Relaxed structures from a DFT study of SiMe3(OMe) adsorbed on W(110), with half a layer of O in threefold hollows (2×1)

They can include metastable forms and reference structures, such as a clean host or a free molecule. Learned potentials proposed many of the starting structures, and made any amorphous part.

A slab (C4H12O9SiW64), relaxed in r2SCAN+rVV10 with the first 32 atoms held:
90
Lattice="10.9511 0 0 -3.6504 10.3248 0 0 0 29" pbc="T T F"
W 0.913 1.291 5
W 3.65 1.291 5
W 6.388 1.291 5
W 9.126 1.291 5
W 0 3.872 5
W 2.738 3.872 5
W 5.476 3.872 5
W 8.213 3.872 5
W -0.913 6.453 5
W 1.825 6.453 5
W 4.563 6.453 5
W 7.301 6.453 5
W -1.825 9.034 5
W 0.913 9.034 5
W 3.65 9.034 5
W 6.388 9.034 5
W 0 0 7.235
W 2.738 0 7.235
W 5.476 0 7.235
W 8.213 0 7.235
W -0.913 2.581 7.235
W 1.825 2.581 7.235
W 4.563 2.581 7.235
W 7.301 2.581 7.235
W -1.825 5.162 7.235
W 0.913 5.162 7.235
W 3.65 5.162 7.235
W 6.388 5.162 7.235
W -2.738 7.744 7.235
W 0 7.744 7.235
W 2.738 7.744 7.235
W 5.476 7.744 7.235
W 0.902 1.299 9.515
W 3.632 1.303 9.458
W 6.384 1.298 9.495
W 9.12 1.294 9.471
W -0.008 3.885 9.493
W 2.721 3.889 9.454
W 5.466 3.88 9.496
W 8.196 3.882 9.453
W -0.924 6.465 9.498
W 1.806 6.468 9.458
W 4.553 6.461 9.492
W 7.283 6.463 9.456
W 0.894 9.046 9.46
W 3.643 9.042 9.5
W -1.845 9.053 9.51
W 6.375 9.051 9.473
W 9.938 2.675 11.638
W 5.366 0.086 11.66
W 1.843 2.559 11.704
W 7.313 2.553 11.704
W 4.468 2.663 11.657
W 0.925 5.146 11.711
W 6.405 5.13 11.706
W 3.547 5.246 11.654
W 9.027 5.245 11.662
W 0.007 7.721 11.716
W 5.475 7.711 11.696
W 2.627 7.82 11.665
W 8.104 7.824 11.656
W -0.898 10.305 11.712
W 4.559 10.288 11.709
W 10.838 0.045 11.783
O 0.444 3.501 12.848
O 1.407 0.948 12.888
O 6.822 0.901 12.862
O 5.902 3.483 12.855
O -0.501 6.068 12.864
O 4.988 6.054 12.851
O 4.075 8.634 12.864
O -1.395 8.654 12.867
H 9.26 1.959 13.968
O 10.087 0.064 14.136
H 6.329 7.046 14.472
H 8.055 7.517 14.48
C 9.948 1.416 14.631
H -0.035 1.912 14.649
C 7.104 7.591 15.01
Si 6.641 9.32 15.476
H 9.497 1.416 15.625
H 4.226 8.96 15.633
H -2.038 10.158 15.865
H 7.243 7.071 15.967
C 4.996 9.271 16.344
C -2.922 10.028 16.496
H 4.687 10.221 16.781
H 0.499 0.664 16.958
H 5.025 8.533 17.149
H -2.657 9.331 17.294

A slab (C4H12O9SiW64), relaxed in r2SCAN+rVV10 with the first 32 atoms held:
90
Lattice="10.9511 0 0 -3.6504 10.3248 0 0 0 29" pbc="T T F"
W 0.913 1.291 5
W 3.65 1.291 5
W 6.388 1.291 5
W 9.126 1.291 5
W 0 3.872 5
W 2.738 3.872 5
W 5.476 3.872 5
W 8.213 3.872 5
W -0.913 6.453 5
W 1.825 6.453 5
W 4.563 6.453 5
W 7.301 6.453 5
W -1.825 9.034 5
W 0.913 9.034 5
W 3.65 9.034 5
W 6.388 9.034 5
W 0 0 7.235
W 2.738 0 7.235
W 5.476 0 7.235
W 8.213 0 7.235
W -0.913 2.581 7.235
W 1.825 2.581 7.235
W 4.563 2.581 7.235
W 7.301 2.581 7.235
W -1.825 5.162 7.235
W 0.913 5.162 7.235
W 3.65 5.162 7.235
W 6.388 5.162 7.235
W -2.738 7.744 7.235
W 0 7.744 7.235
W 2.738 7.744 7.235
W 5.476 7.744 7.235
W 0.904 1.304 9.493
W 3.633 1.308 9.454
W 6.378 1.299 9.496
W 9.108 1.301 9.453
W -0.011 3.884 9.498
W 2.718 3.887 9.458
W 5.465 3.88 9.493
W 8.196 3.883 9.456
W -0.933 6.472 9.51
W 1.806 6.465 9.46
W 4.555 6.461 9.5
W 7.287 6.47 9.472
W -1.836 9.043 9.515
W 0.895 9.046 9.458
W 3.646 9.041 9.496
W 6.382 9.038 9.471
W 10.85 0.095 11.638
W 5.38 0.082 11.658
W 7.317 2.549 11.706
W 1.837 2.564 11.711
W 4.46 2.665 11.654
W 9.939 2.664 11.663
W 0.919 5.14 11.716
W 6.388 5.13 11.696
W 3.54 5.239 11.665
W 9.016 5.244 11.656
W 0.015 7.724 11.712
W 5.471 7.707 11.71
W 2.628 7.83 11.66
W -0.895 10.303 11.704
W 4.574 10.297 11.703
W 8.1 7.791 11.78
O 1.357 0.92 12.848
O 6.814 0.902 12.855
O 0.412 3.487 12.864
O 5.9 3.474 12.851
O -0.483 6.073 12.867
O 4.987 6.053 12.863
O 4.083 8.646 12.862
O -1.332 8.69 12.888
H 6.517 9.724 13.955
O 7.329 7.823 14.132
H 7.241 4.478 14.46
H 8.961 4.965 14.488
C 7.191 9.174 14.628
H -2.79 9.665 14.663
C 8.004 5.028 15.009
Si 7.521 6.752 15.473
H 5.108 6.365 15.607
H 6.722 9.176 15.614
H -1.172 7.617 15.891
H 8.136 4.507 15.966
C 5.866 6.694 16.323
C -2.06 7.467 16.513
H 5.541 7.645 16.746
H -2.307 8.418 16.986
H 5.897 5.965 17.137
H -1.793 6.762 17.303

A slab (C4H12O9SiW64), relaxed in r2SCAN+rVV10 with the first 32 atoms held:
90
Lattice="10.9511 0 0 -3.6504 10.3248 0 0 0 29" pbc="T T F"
W 0.913 1.291 5
W 3.65 1.291 5
W 6.388 1.291 5
W 9.126 1.291 5
W 0 3.872 5
W 2.738 3.872 5
W 5.476 3.872 5
W 8.213 3.872 5
W -0.913 6.453 5
W 1.825 6.453 5
W 4.563 6.453 5
W 7.301 6.453 5
W -1.825 9.034 5
W 0.913 9.034 5
W 3.65 9.034 5
W 6.388 9.034 5
W 0 0 7.235
W 2.738 0 7.235
W 5.476 0 7.235
W 8.213 0 7.235
W -0.913 2.581 7.235
W 1.825 2.581 7.235
W 4.563 2.581 7.235
W 7.301 2.581 7.235
W -1.825 5.162 7.235
W 0.913 5.162 7.235
W 3.65 5.162 7.235
W 6.388 5.162 7.235
W -2.738 7.744 7.235
W 0 7.744 7.235
W 2.738 7.744 7.235
W 5.476 7.744 7.235
W 0.896 1.307 9.505
W 3.631 1.301 9.46
W 6.381 1.3 9.501
W 9.11 1.309 9.468
W -0.011 3.881 9.51
W 2.72 3.884 9.459
W 5.47 3.88 9.498
W 8.202 3.879 9.468
W -0.921 6.465 9.495
W 1.809 6.47 9.456
W 4.554 6.461 9.497
W 7.283 6.465 9.455
W -1.837 9.046 9.499
W 0.893 9.048 9.461
W 3.641 9.043 9.496
W 6.37 9.044 9.456
W 9.028 5.253 11.645
W 5.368 0.076 11.666
W 10.849 0.08 11.651
W 1.84 2.555 11.712
W 7.304 2.551 11.72
W 4.454 2.662 11.66
W 9.927 2.655 11.737
W 0.934 5.142 11.706
W 6.402 5.136 11.707
W 3.556 5.246 11.659
W 0.013 7.722 11.714
W 5.492 7.715 11.711
W 2.638 7.827 11.66
W 8.116 7.828 11.662
W -0.903 10.299 11.719
W 4.564 10.294 11.696
O 1.332 0.904 12.864
O 6.81 0.897 12.858
O 0.471 3.519 12.865
O 5.894 3.482 12.857
O -0.473 6.068 12.856
O 4.991 6.065 12.858
O -1.408 8.645 12.864
O 4.08 8.646 12.856
H 9.605 0.358 13.98
O 9.253 2.356 14.348
H 8.41 5.549 14.299
C 9.564 1.045 14.836
H 7.059 4.523 14.828
H 0.292 4.874 15.094
C 8.044 4.904 15.102
H 10.544 1.025 15.32
H 8.788 0.687 15.513
Si 9.217 3.545 15.573
H 0.716 3.38 15.926
C -0.018 4.187 15.882
H 7.921 5.551 15.977
H 0.011 4.721 16.836
H 7.58 2.266 16.954
C 8.547 2.746 17.124
H 9.223 2.007 17.557
H 8.397 3.528 17.872

A slab (C4H12O9SiW64), relaxed in r2SCAN+rVV10 with the first 32 atoms held:
90
Lattice="10.9511 0 0 -3.6504 10.3248 0 0 0 29" pbc="T T F"
W 0.913 1.291 5
W 3.65 1.291 5
W 6.388 1.291 5
W 9.126 1.291 5
W 0 3.872 5
W 2.738 3.872 5
W 5.476 3.872 5
W 8.213 3.872 5
W -0.913 6.453 5
W 1.825 6.453 5
W 4.563 6.453 5
W 7.301 6.453 5
W -1.825 9.034 5
W 0.913 9.034 5
W 3.65 9.034 5
W 6.388 9.034 5
W 0 0 7.235
W 2.738 0 7.235
W 5.476 0 7.235
W 8.213 0 7.235
W -0.913 2.581 7.235
W 1.825 2.581 7.235
W 4.563 2.581 7.235
W 7.301 2.581 7.235
W -1.825 5.162 7.235
W 0.913 5.162 7.235
W 3.65 5.162 7.235
W 6.388 5.162 7.235
W -2.738 7.744 7.235
W 0 7.744 7.235
W 2.738 7.744 7.235
W 5.476 7.744 7.235
W 0.902 1.299 9.493
W 3.633 1.301 9.456
W 6.377 1.302 9.498
W 9.107 1.306 9.458
W -0.008 3.88 9.5
W 2.724 3.889 9.472
W 5.455 3.891 9.51
W 8.194 3.884 9.46
W -0.917 6.46 9.495
W 1.819 6.457 9.471
W 4.552 6.462 9.515
W 7.282 6.465 9.458
W -1.835 9.043 9.496
W 0.895 9.045 9.453
W 3.642 9.048 9.493
W 6.371 9.052 9.455
W 2.637 7.839 11.637
W 5.376 0.083 11.662
W 10.848 0.084 11.655
W 1.825 2.549 11.696
W 7.308 2.558 11.716
W 4.453 2.662 11.657
W 9.928 2.658 11.665
W 0.908 5.126 11.71
W 6.403 5.143 11.712
W 9.016 5.249 11.66
W 0.011 7.716 11.703
W 5.493 7.722 11.704
W 8.118 7.826 11.658
W -0.896 10.293 11.706
W 4.575 10.308 11.711
W 3.537 5.21 11.78
O 4.094 8.664 12.848
O 1.338 0.893 12.852
O 6.8 0.906 12.864
O 0.424 3.471 12.863
O 5.906 3.492 12.866
O -0.48 6.064 12.861
O 5.055 6.109 12.888
O -1.399 8.645 12.856
H 1.955 7.15 13.948
O 2.761 5.247 14.134
H 2.709 1.899 14.446
H 4.418 2.42 14.513
C 2.62 6.599 14.629
H 3.591 7.088 14.675
C 3.449 2.461 15.015
H 0.519 3.741 15.549
Si 2.925 4.174 15.476
H 2.139 6.602 15.608
H 3.571 1.935 15.971
H 5.162 5.065 15.965
C 1.25 4.094 16.28
C 4.259 4.896 16.559
H 0.896 5.047 16.677
H 3.988 5.838 17.037
H 1.27 3.38 17.107
H 4.513 4.185 17.349

A slab (C4H12O9SiW64), relaxed in r2SCAN+rVV10 with the first 32 atoms held:
90
Lattice="10.9511 0 0 -3.6504 10.3248 0 0 0 29" pbc="T T F"
W 0.913 1.291 5
W 3.65 1.291 5
W 6.388 1.291 5
W 9.126 1.291 5
W 0 3.872 5
W 2.738 3.872 5
W 5.476 3.872 5
W 8.213 3.872 5
W -0.913 6.453 5
W 1.825 6.453 5
W 4.563 6.453 5
W 7.301 6.453 5
W -1.825 9.034 5
W 0.913 9.034 5
W 3.65 9.034 5
W 6.388 9.034 5
W 0 0 7.235
W 2.738 0 7.235
W 5.476 0 7.235
W 8.213 0 7.235
W -0.913 2.581 7.235
W 1.825 2.581 7.235
W 4.563 2.581 7.235
W 7.301 2.581 7.235
W -1.825 5.162 7.235
W 0.913 5.162 7.235
W 3.65 5.162 7.235
W 6.388 5.162 7.235
W -2.738 7.744 7.235
W 0 7.744 7.235
W 2.738 7.744 7.235
W 5.476 7.744 7.235
W 6.374 9.059 9.445
W 0.902 1.299 9.489
W 3.631 1.292 9.455
W 6.372 1.3 9.497
W 9.103 1.308 9.457
W -0.011 3.879 9.492
W 2.732 3.887 9.479
W 5.448 3.899 9.512
W 8.186 3.885 9.458
W 1.836 6.45 9.478
W -0.917 6.46 9.487
W 4.564 6.465 9.521
W 7.281 6.469 9.455
W -1.832 9.042 9.495
W 0.901 9.041 9.458
W 3.642 9.045 9.496
W 10.852 0.095 11.649
W 4.458 2.629 11.644
W 8.99 5.255 11.648
W 2.662 7.806 11.65
W 8.135 7.841 11.643
W 5.38 0.076 11.666
W 1.82 2.528 11.693
W 7.292 2.57 11.712
W 9.919 2.658 11.663
W 0.894 5.117 11.689
W 6.397 5.157 11.725
W 0.029 7.709 11.704
W 5.502 7.758 11.674
W -0.885 10.29 11.713
W 4.575 10.314 11.707
W 3.465 5.152 11.942
O 0.408 3.465 12.85
O -0.486 6.038 12.843
O 4.106 8.672 12.848
O 1.335 0.887 12.852
O 6.809 0.911 12.857
O 5.877 3.48 12.863
O -1.385 8.641 12.852
O 5.39 6.289 13.171
O 3.272 4.891 13.813
H 2.623 3.096 14.603
H 7.989 7.214 14.681
H 6.897 8.611 14.674
C 2.582 4.173 14.809
H 1.533 4.476 14.847
Si 5.606 6.482 14.866
C 7.063 7.618 15.101
H 6.997 4.481 15.21
H 3.168 6.862 15.273
H 5.304 4.053 15.393
H 4.099 8.353 15.396
C 6.037 4.83 15.598
C 4.109 7.286 15.622
H 3.055 4.374 15.773
H 7.232 7.752 16.175
H 6.139 4.942 16.682
H 4.154 7.172 16.709

A slab (C4H12O9SiW64), relaxed in r2SCAN+rVV10 with the first 32 atoms held:
90
Lattice="10.9511 0 0 -3.6504 10.3248 0 0 0 29" pbc="T T F"
W 0.913 1.291 5
W 3.65 1.291 5
W 6.388 1.291 5
W 9.126 1.291 5
W 0 3.872 5
W 2.738 3.872 5
W 5.476 3.872 5
W 8.213 3.872 5
W -0.913 6.453 5
W 1.825 6.453 5
W 4.563 6.453 5
W 7.301 6.453 5
W -1.825 9.034 5
W 0.913 9.034 5
W 3.65 9.034 5
W 6.388 9.034 5
W 0 0 7.235
W 2.738 0 7.235
W 5.476 0 7.235
W 8.213 0 7.235
W -0.913 2.581 7.235
W 1.825 2.581 7.235
W 4.563 2.581 7.235
W 7.301 2.581 7.235
W -1.825 5.162 7.235
W 0.913 5.162 7.235
W 3.65 5.162 7.235
W 6.388 5.162 7.235
W -2.738 7.744 7.235
W 0 7.744 7.235
W 2.738 7.744 7.235
W 5.476 7.744 7.235
W 9.105 1.302 9.445
W 0.905 1.302 9.49
W 3.635 1.306 9.459
W 6.378 1.299 9.495
W -0.009 3.882 9.495
W 2.718 3.88 9.459
W 5.468 3.881 9.498
W 8.197 3.887 9.458
W -0.928 6.475 9.5
W 1.807 6.468 9.451
W 4.549 6.452 9.498
W 7.274 6.468 9.476
W -1.827 9.043 9.509
W 0.901 9.045 9.462
W 3.651 9.034 9.501
W 6.38 9.035 9.486
W 10.856 0.153 11.62
W 3.523 5.263 11.627
W 5.377 0.081 11.66
W 1.843 2.559 11.712
W 7.325 2.557 11.706
W 4.462 2.66 11.652
W 9.947 2.66 11.661
W 0.929 5.139 11.71
W 6.379 5.118 11.71
W 9.009 5.27 11.656
W 0.01 7.729 11.711
W 2.664 7.832 11.663
W -0.893 10.294 11.711
W 4.572 10.306 11.702
W 5.491 7.733 11.792
W 8.125 7.769 11.754
O 6.824 0.915 12.849
O 1.356 0.91 12.856
O 0.418 3.49 12.86
O 5.909 3.46 12.856
O -0.476 6.059 12.86
O -1.36 8.668 12.899
O 4.081 8.691 12.895
O 4.987 5.934 13.1
O 6.897 7.995 13.405
H 6.34 9.819 14.256
C 6.959 8.938 14.477
H -2.956 9.246 14.62
H 2.82 4.271 14.721
H 4.277 3.265 14.829
Si 4.867 5.691 14.807
H 6.974 4.47 15.134
H 7.287 6.207 15.113
C 3.818 4.196 15.162
H 2.945 7.176 15.162
H 4.416 8.123 15.288
H 6.581 8.461 15.383
C 6.59 5.441 15.455
C 3.977 7.156 15.524
H 3.686 4.138 16.248
H 6.58 5.449 16.549
H 3.941 7.042 16.611

A slab (C4H12O9SiW64), relaxed in r2SCAN+rVV10 with the first 32 atoms held:
90
Lattice="10.9511 0 0 -3.6504 10.3248 0 0 0 29" pbc="T T F"
W 0.913 1.291 5
W 3.65 1.291 5
W 6.388 1.291 5
W 9.126 1.291 5
W 0 3.872 5
W 2.738 3.872 5
W 5.476 3.872 5
W 8.213 3.872 5
W -0.913 6.453 5
W 1.825 6.453 5
W 4.563 6.453 5
W 7.301 6.453 5
W -1.825 9.034 5
W 0.913 9.034 5
W 3.65 9.034 5
W 6.388 9.034 5
W 0 0 7.235
W 2.738 0 7.235
W 5.476 0 7.235
W 8.213 0 7.235
W -0.913 2.581 7.235
W 1.825 2.581 7.235
W 4.563 2.581 7.235
W 7.301 2.581 7.235
W -1.825 5.162 7.235
W 0.913 5.162 7.235
W 3.65 5.162 7.235
W 6.388 5.162 7.235
W -2.738 7.744 7.235
W 0 7.744 7.235
W 2.738 7.744 7.235
W 5.476 7.744 7.235
W 1.807 6.465 9.442
W 0.909 1.298 9.5
W 3.633 1.303 9.46
W 6.375 1.301 9.501
W 9.114 1.304 9.462
W -0.011 3.879 9.492
W 2.726 3.878 9.453
W 5.465 3.88 9.495
W 8.188 3.883 9.464
W -0.928 6.466 9.508
W 4.562 6.461 9.493
W 7.283 6.468 9.489
W -1.836 9.047 9.508
W 3.638 9.048 9.491
W 6.374 9.047 9.458
W 0.895 9.052 9.465
W 3.544 5.275 11.617
W 2.63 7.822 11.645
W 10.859 0.045 11.671
W 5.367 0.107 11.67
W 1.847 2.537 11.714
W 7.304 2.576 11.711
W 4.475 2.68 11.659
W 9.939 2.69 11.664
W 0.949 5.132 11.684
W 9.057 5.192 11.671
W 0.003 7.713 11.7
W 5.427 7.756 11.685
W 8.062 7.851 11.72
W -0.902 10.286 11.717
W 4.579 10.318 11.711
W 6.366 5.165 11.765
O -0.414 6.042 12.849
O 1.315 0.898 12.86
O 6.819 0.918 12.854
O 0.448 3.476 12.858
O 5.931 3.472 12.901
O -1.366 8.647 12.893
O 4.05 8.681 12.86
O 4.974 6.062 13.113
O 7.911 6.091 13.174
C 8.326 5.962 14.557
H 2.374 7.281 14.6
H 8.646 4.934 14.736
H 2.224 5.518 14.724
H -1.795 6.644 14.731
Si 4.625 6.204 14.793
H 6.328 8.043 14.784
C 2.794 6.386 15.064
H 7.485 6.214 15.195
H 4.528 3.8 15.279
H 6.19 4.337 15.426
C 5.492 7.735 15.418
H 4.788 8.569 15.431
C 5.158 4.626 15.617
H 2.641 6.479 16.146
H 5.872 7.59 16.433
H 5.021 4.731 16.698

A slab (C4H12O9SiW64), relaxed in rev-vdW-DF2 with the first 32 atoms held:
90
Lattice="10.9873 0 0 -3.6624 10.3589 0 0 0 29.0957" pbc="T T F"
W 0.916 1.295 5.017
W 3.662 1.295 5.017
W 6.409 1.295 5.017
W 9.156 1.295 5.017
W 0 3.885 5.017
W 2.747 3.885 5.017
W 5.494 3.885 5.017
W 8.24 3.885 5.017
W -0.916 6.474 5.017
W 1.831 6.474 5.017
W 4.578 6.474 5.017
W 7.325 6.474 5.017
W -1.831 9.064 5.017
W 0.916 9.064 5.017
W 3.662 9.064 5.017
W 6.409 9.064 5.017
W 0 0 7.259
W 2.747 0 7.259
W 5.494 0 7.259
W 8.24 0 7.259
W -0.916 2.59 7.259
W 1.831 2.59 7.259
W 4.578 2.59 7.259
W 7.325 2.59 7.259
W -1.831 5.179 7.259
W 0.916 5.179 7.259
W 3.662 5.179 7.259
W 6.409 5.179 7.259
W -2.747 7.77 7.259
W 0 7.77 7.259
W 2.747 7.77 7.259
W 5.494 7.77 7.259
W 0.904 1.304 9.522
W 3.644 1.307 9.485
W 6.397 1.306 9.527
W 9.136 1.312 9.487
W -0.009 3.893 9.529
W 2.732 3.903 9.501
W 5.473 3.903 9.537
W 8.22 3.898 9.489
W -0.922 6.481 9.525
W 1.823 6.48 9.499
W 4.565 6.482 9.546
W 7.306 6.488 9.486
W -1.842 9.073 9.525
W 0.897 9.077 9.482
W 3.653 9.078 9.522
W 6.391 9.083 9.483
W 5.389 0.09 11.7
W 10.88 0.091 11.693
W 1.825 2.563 11.729
W 7.326 2.571 11.747
W 4.464 2.678 11.692
W 9.956 2.672 11.701
W 0.904 5.146 11.74
W 6.417 5.163 11.743
W 9.041 5.272 11.698
W 0.007 7.746 11.736
W 5.506 7.753 11.736
W 2.642 7.868 11.676
W 8.14 7.859 11.695
W -0.905 10.332 11.738
W 4.585 10.346 11.743
W 3.542 5.233 11.815
O 1.344 0.901 12.898
O 6.826 0.912 12.908
O 0.424 3.488 12.906
O 5.927 3.507 12.91
O -0.482 6.089 12.906
O 5.071 6.135 12.927
O -1.401 8.679 12.9
O 4.107 8.696 12.893
H 1.968 7.157 14.01
O 2.785 5.252 14.227
H 2.739 1.894 14.517
H 4.457 2.432 14.591
C 2.627 6.609 14.712
H 3.6 7.112 14.772
C 3.482 2.453 15.099
H 0.519 3.723 15.619
Si 2.94 4.167 15.577
H 2.124 6.619 15.69
H 3.61 1.91 16.054
H 5.187 5.054 16.11
C 1.247 4.077 16.365
C 4.263 4.893 16.688
H 0.887 5.036 16.764
H 1.26 3.355 17.197
H 3.982 5.846 17.157
H 4.496 4.179 17.494

A slab (C4H12O9SiW64), relaxed in vdW-DF2 with the first 32 atoms held:
90
Lattice="11.2424 0 0 -3.7475 10.5994 0 0 0 29.7714" pbc="T T F"
W 0.937 1.325 5.133
W 3.747 1.325 5.133
W 6.558 1.325 5.133
W 9.369 1.325 5.133
W 0 3.975 5.133
W 2.811 3.975 5.133
W 5.622 3.975 5.133
W 8.431 3.975 5.133
W -0.937 6.625 5.133
W 1.873 6.625 5.133
W 4.684 6.625 5.133
W 7.495 6.625 5.133
W -1.874 9.274 5.133
W 0.937 9.274 5.133
W 3.747 9.274 5.133
W 6.558 9.274 5.133
W 0 0 7.428
W 2.811 0 7.428
W 5.622 0 7.428
W 8.431 0 7.428
W -0.937 2.65 7.428
W 1.873 2.65 7.428
W 4.684 2.65 7.428
W 7.495 2.65 7.428
W -1.874 5.299 7.428
W 0.937 5.299 7.428
W 3.747 5.299 7.428
W 6.558 5.299 7.428
W -2.811 7.95 7.428
W 0 7.95 7.428
W 2.811 7.95 7.428
W 5.622 7.95 7.428
W 3.728 1.337 9.709
W 9.349 1.339 9.711
W 2.792 3.99 9.714
W 8.413 3.987 9.712
W 1.857 6.636 9.714
W 7.476 6.638 9.711
W 0.917 9.288 9.708
W 6.539 9.289 9.71
W 0.929 1.335 9.751
W 6.55 1.335 9.753
W -0.007 3.985 9.755
W 5.611 3.987 9.755
W -0.944 6.633 9.753
W 4.674 6.633 9.76
W -1.882 9.284 9.752
W 3.739 9.286 9.751
W 5.506 0.091 11.975
W 11.125 0.09 11.973
W 1.898 2.618 12.017
W 7.521 2.619 12.028
W 4.567 2.741 11.965
W 10.185 2.736 11.976
W 0.962 5.264 12.03
W 6.589 5.271 12.024
W 3.628 5.384 12
W 9.249 5.391 11.976
W 0.028 7.918 12.022
W 5.652 7.922 12.024
W 2.694 8.046 11.963
W 8.318 8.04 11.974
W -0.908 10.567 12.023
W 4.712 10.571 12.026
O 1.378 0.921 13.177
O 6.993 0.922 13.186
O 0.437 3.567 13.179
O 6.06 3.573 13.184
O -0.494 6.223 13.182
O 5.14 6.236 13.184
O -1.432 8.872 13.181
O 4.192 8.874 13.18
H 3.851 2.36 14.89
H 1.961 7.231 14.87
O 2.802 5.379 15.245
H 3.655 7.299 15.409
H 2.185 2.403 15.494
H 5.861 4.55 15.604
C 2.695 6.796 15.551
C 3.229 2.583 15.763
Si 3.506 4.335 16.388
H 3.504 1.862 16.541
C 5.346 4.719 16.553
H 2.343 6.953 16.574
H 5.517 5.758 16.852
H 5.81 4.078 17.309
H 1.553 4.43 17.953
C 2.635 4.556 18.053
H 2.821 5.535 18.501
H 2.993 3.802 18.762

A slab (C4H12O9SiW64), relaxed in rev-vdW-DF2 with the first 32 atoms held:
90
Lattice="10.9873 0 0 -3.6624 10.3589 0 0 0 29.0957" pbc="T T F"
W 0.916 1.295 5.017
W 3.662 1.295 5.017
W 6.409 1.295 5.017
W 9.156 1.295 5.017
W 0 3.885 5.017
W 2.747 3.885 5.017
W 5.494 3.885 5.017
W 8.24 3.885 5.017
W -0.916 6.474 5.017
W 1.831 6.474 5.017
W 4.578 6.474 5.017
W 7.325 6.474 5.017
W -1.831 9.064 5.017
W 0.916 9.064 5.017
W 3.662 9.064 5.017
W 6.409 9.064 5.017
W 0 0 7.259
W 2.747 0 7.259
W 5.494 0 7.259
W 8.24 0 7.259
W -0.916 2.59 7.259
W 1.831 2.59 7.259
W 4.578 2.59 7.259
W 7.325 2.59 7.259
W -1.831 5.179 7.259
W 0.916 5.179 7.259
W 3.662 5.179 7.259
W 6.409 5.179 7.259
W -2.747 7.77 7.259
W 0 7.77 7.259
W 2.747 7.77 7.259
W 5.494 7.77 7.259
W 0.908 1.308 9.516
W 3.647 1.311 9.487
W 6.399 1.303 9.524
W 9.134 1.309 9.474
W -0.01 3.895 9.524
W 2.726 3.894 9.486
W 5.485 3.893 9.527
W 8.222 3.902 9.488
W -0.934 6.497 9.53
W 1.812 6.49 9.479
W 4.565 6.474 9.527
W 7.296 6.491 9.506
W -1.833 9.073 9.537
W 0.904 9.076 9.49
W 3.664 9.063 9.53
W 6.401 9.065 9.517
W 5.391 0.087 11.697
W 10.891 0.165 11.653
W 1.843 2.571 11.742
W 7.343 2.568 11.738
W 4.471 2.672 11.687
W 9.975 2.678 11.699
W 6.393 5.138 11.746
W 0.927 5.159 11.741
W 3.53 5.284 11.665
W 9.034 5.293 11.696
W 0.006 7.757 11.744
W 2.668 7.862 11.698
W -0.901 10.332 11.742
W 4.584 10.341 11.735
W 5.501 7.759 11.827
W 8.15 7.803 11.789
O 1.367 0.916 12.902
O 6.851 0.921 12.893
O 0.423 3.504 12.905
O 5.93 3.473 12.901
O -0.473 6.082 12.905
O -1.358 8.698 12.942
O 4.091 8.719 12.941
O 4.992 5.947 13.148
O 6.919 8.008 13.448
H 6.428 9.885 14.257
C 6.981 8.96 14.52
H -2.954 9.207 14.717
H 2.81 4.247 14.76
H 4.288 3.247 14.884
Si 4.856 5.691 14.873
C 3.811 4.18 15.215
H 6.983 4.479 15.209
H 7.282 6.233 15.207
H 2.903 7.163 15.23
H 4.377 8.134 15.34
H 6.52 8.516 15.413
C 6.585 5.451 15.537
C 3.945 7.158 15.587
H 3.668 4.121 16.308
H 6.56 5.449 16.639
H 3.919 7.05 16.684

A slab (C4H12O9SiW64), relaxed in vdW-DF2 with the first 32 atoms held:
90
Lattice="11.2424 0 0 -3.7475 10.5994 0 0 0 29.7714" pbc="T T F"
W 0.937 1.325 5.133
W 3.747 1.325 5.133
W 6.558 1.325 5.133
W 9.369 1.325 5.133
W 0 3.975 5.133
W 2.811 3.975 5.133
W 5.622 3.975 5.133
W 8.431 3.975 5.133
W -0.937 6.625 5.133
W 1.873 6.625 5.133
W 4.684 6.625 5.133
W 7.495 6.625 5.133
W -1.874 9.274 5.133
W 0.937 9.274 5.133
W 3.747 9.274 5.133
W 6.558 9.274 5.133
W 0 0 7.428
W 2.811 0 7.428
W 5.622 0 7.428
W 8.431 0 7.428
W -0.937 2.65 7.428
W 1.873 2.65 7.428
W 4.684 2.65 7.428
W 7.495 2.65 7.428
W -1.874 5.299 7.428
W 0.937 5.299 7.428
W 3.747 5.299 7.428
W 6.558 5.299 7.428
W -2.811 7.95 7.428
W 0 7.95 7.428
W 2.811 7.95 7.428
W 5.622 7.95 7.428
W 0.931 1.341 9.737
W 3.731 1.342 9.708
W 6.551 1.333 9.749
W 9.343 1.339 9.691
W -0.008 3.986 9.748
W 2.791 3.985 9.709
W 8.414 3.993 9.711
W 1.854 6.64 9.699
W 7.465 6.643 9.729
W 0.926 9.287 9.712
W 6.552 9.274 9.744
W 5.615 3.984 9.752
W 4.674 6.625 9.755
W -0.955 6.65 9.754
W -1.873 9.282 9.766
W 3.753 9.272 9.756
W 11.133 0.187 11.916
W 3.603 5.41 11.939
W 5.506 0.087 11.97
W 1.907 2.62 12.022
W 7.533 2.619 12.016
W 4.567 2.726 11.959
W 10.202 2.73 11.974
W 6.549 5.25 12.027
W 0.968 5.268 12.017
W 9.229 5.428 11.966
W 0.029 7.929 12.018
W 2.727 8.039 11.97
W -0.903 10.56 12.021
W 4.708 10.572 12.01
W 5.645 7.929 12.111
W 8.337 7.966 12.074
O 1.404 0.92 13.182
O 7.016 0.931 13.171
O 6.07 3.536 13.179
O 0.429 3.573 13.182
O -0.472 6.209 13.182
O -1.38 8.89 13.222
O 4.189 8.911 13.222
O 5.096 6.048 13.484
O 7.101 8.186 13.78
H 6.574 9.991 14.744
C 7.191 9.104 14.916
H -3.01 9.393 15.049
H 2.905 4.394 15.199
Si 4.984 5.814 15.222
H 4.359 3.378 15.252
C 3.915 4.31 15.607
H 7.106 4.57 15.567
H 7.428 6.308 15.566
H 3.073 7.351 15.634
H 4.57 8.272 15.688
H 6.825 8.584 15.801
C 6.724 5.542 15.89
C 4.118 7.318 15.955
H 3.82 4.241 16.697
H 6.697 5.543 16.984
H 4.123 7.224 17.047
